Relaxed structures from a DFT study of atomic Cl adsorbed on α-cristobalite SiO2(101) with 2.4 OSiMe3 and 2.4 OH per nm²

They can include metastable forms and reference structures, such as a clean host or a free molecule. Learned potentials proposed many of the starting structures, and made any amorphous part.

A slab (C12H48O64Si36), relaxed in r2SCAN+rVV10 with the first 40 atoms held:
160
Lattice="12.8567 0 0 -2.0524 12.6918 0 0 0 29" pbc="T T F"
H 7.08 2.814 5
H 3.353 5.987 5
H -0.375 9.16 5
H 8.755 12.333 5
H 1.73 0.184 5.474
H 10.859 3.357 5.474
H 7.132 6.53 5.474
H 3.405 9.703 5.474
O 5.86 1.102 6.332
O 2.133 4.275 6.332
O 11.262 7.448 6.332
O 7.535 10.621 6.332
Si 6.589 2.542 6.355
Si 2.862 5.715 6.355
Si -0.866 8.888 6.355
Si 8.264 12.061 6.355
Si 2.254 0.294 6.843
O 9.267 0.518 6.773
Si 11.383 3.467 6.843
O 5.539 3.691 6.773
Si 7.656 6.64 6.843
O 1.812 6.864 6.773
Si 3.929 9.813 6.843
O 10.941 10.037 6.773
O 0 2.816 6.898
O 9.129 5.989 6.898
O 5.402 9.162 6.898
O 1.675 12.335 6.898
Si 5.232 0.017 7.345
O 2.383 1.84 7.29
Si 1.505 3.19 7.345
O 11.512 5.013 7.29
Si 10.634 6.363 7.345
O 7.785 8.186 7.29
Si 6.907 9.536 7.345
O 4.058 11.358 7.29
O 7.806 2.577 7.414
O 4.078 5.75 7.414
O 0.351 8.923 7.414
O 9.48 12.096 7.414
Si 9.104 1.722 7.834
Si 5.377 4.891 7.847
Si 1.649 8.069 7.84
O 10.411 2.671 7.866
O 6.681 5.845 7.866
O 2.957 9.015 7.865
Si 10.778 11.235 7.854
O -0.774 12.19 7.865
O 5.28 0.634 8.836
O 1.522 3.801 8.85
O 10.676 7 8.828
O 6.934 10.15 8.847
O 8.879 1.123 9.309
O 5.181 4.295 9.334
O 1.43 7.486 9.324
O 10.586 10.639 9.344
O 9.603 5.069 10.214
O 2.116 11.408 10.238
Si 4.836 0.187 10.321
O 0.484 1.887 10.298
Si 10.245 6.551 10.316
O 5.87 8.227 10.261
Si 6.505 9.711 10.342
Si 1.12 3.371 10.357
O 11.092 0.575 10.65
Si 9.597 1.163 10.749
O 7.371 3.765 10.738
O 3.629 6.934 10.678
Si 5.86 4.324 10.8
Si 2.133 7.526 10.775
O -0.113 10.096 10.791
Si -1.622 10.668 10.829
O 3.729 1.219 10.88
O 9.134 7.568 10.895
O 5.396 10.724 10.944
O 0.018 4.38 10.98
O 6.107 0.234 11.312
Si 12.547 0.882 11.29
O 9.686 2.673 11.329
O 2.409 3.43 11.326
Si 8.873 4.067 11.258
O 11.527 6.596 11.29
Si 5.1 7.227 11.276
O 7.768 9.757 11.342
Si 1.387 10.424 11.304
O 5.911 5.834 11.389
O 2.207 9.03 11.374
O -1.556 12.181 11.405
O 8.723 0.245 11.735
Si 3.635 2.512 11.847
O 4.994 3.385 11.782
O 1.273 6.597 11.762
O 10.342 9.748 11.809
Si 5.314 12.066 11.849
Si -0.089 5.734 11.863
Si 8.997 8.853 11.874
O 12.443 1.488 12.792
O 8.917 4.677 12.76
O 5.049 7.832 12.781
O 1.427 11.061 12.796
H 12.065 2.365 12.904
H 8.459 5.506 12.927
H 4.663 8.705 12.908
H 1.079 11.949 12.924
O 3.389 1.992 13.348
O -0.311 5.394 13.419
O 8.728 8.333 13.364
O 5.139 11.702 13.404
H 0.004 8.477 13.465
H 7.653 2.149 13.618
H 11.164 8.192 13.851
H 5.97 1.74 13.953
H 3.84 4.964 14.161
C -0.679 8.12 14.241
H 9.892 0.386 14.265
H 6.819 6.065 14.345
H 6.403 9.887 14.305
C 6.983 1.701 14.357
H 0.914 3.6 14.405
H 2.232 6.804 14.588
H 5.225 4.007 14.682
Si 5.457 12.647 14.748
Si -0.201 6.397 14.753
Si 3.175 2.667 14.858
C 4.18 4.236 14.902
Si 8.072 8.126 14.872
H 0.839 1.957 15.04
H 8.393 5.623 15.048
C 1.356 2.915 15.129
C 7.576 6.344 15.086
H -0.591 8.813 15.081
C 6.55 9.168 15.111
C 7.285 12.671 15.113
H 7.022 2.333 15.248
H 5.657 8.544 15.165
H 7.696 11.688 15.342
C 1.548 6.487 15.379
H 10.507 5.591 15.68
H 1.909 5.542 15.782
H 3.425 11.786 15.839
H 4.141 4.721 15.88
H 3.344 0.469 15.975
H 9.531 0.629 15.972
C 11.541 5.627 16.027
H 6.632 9.726 16.045
H 9.663 9.668 15.963
H 4.864 1.355 16.128
C 3.781 1.458 16.131
H 1.167 3.309 16.131
H 7.098 6.24 16.065
H 10.22 8.005 16.142
C 9.337 8.64 16.137
C 4.469 11.897 16.134
H 11.86 4.599 16.216
H 1.602 7.234 16.176
H 4.846 10.907 16.389
H 11.565 6.166 16.977
H 4.503 12.514 17.035
H 3.48 1.794 17.127
H 8.887 8.599 17.134
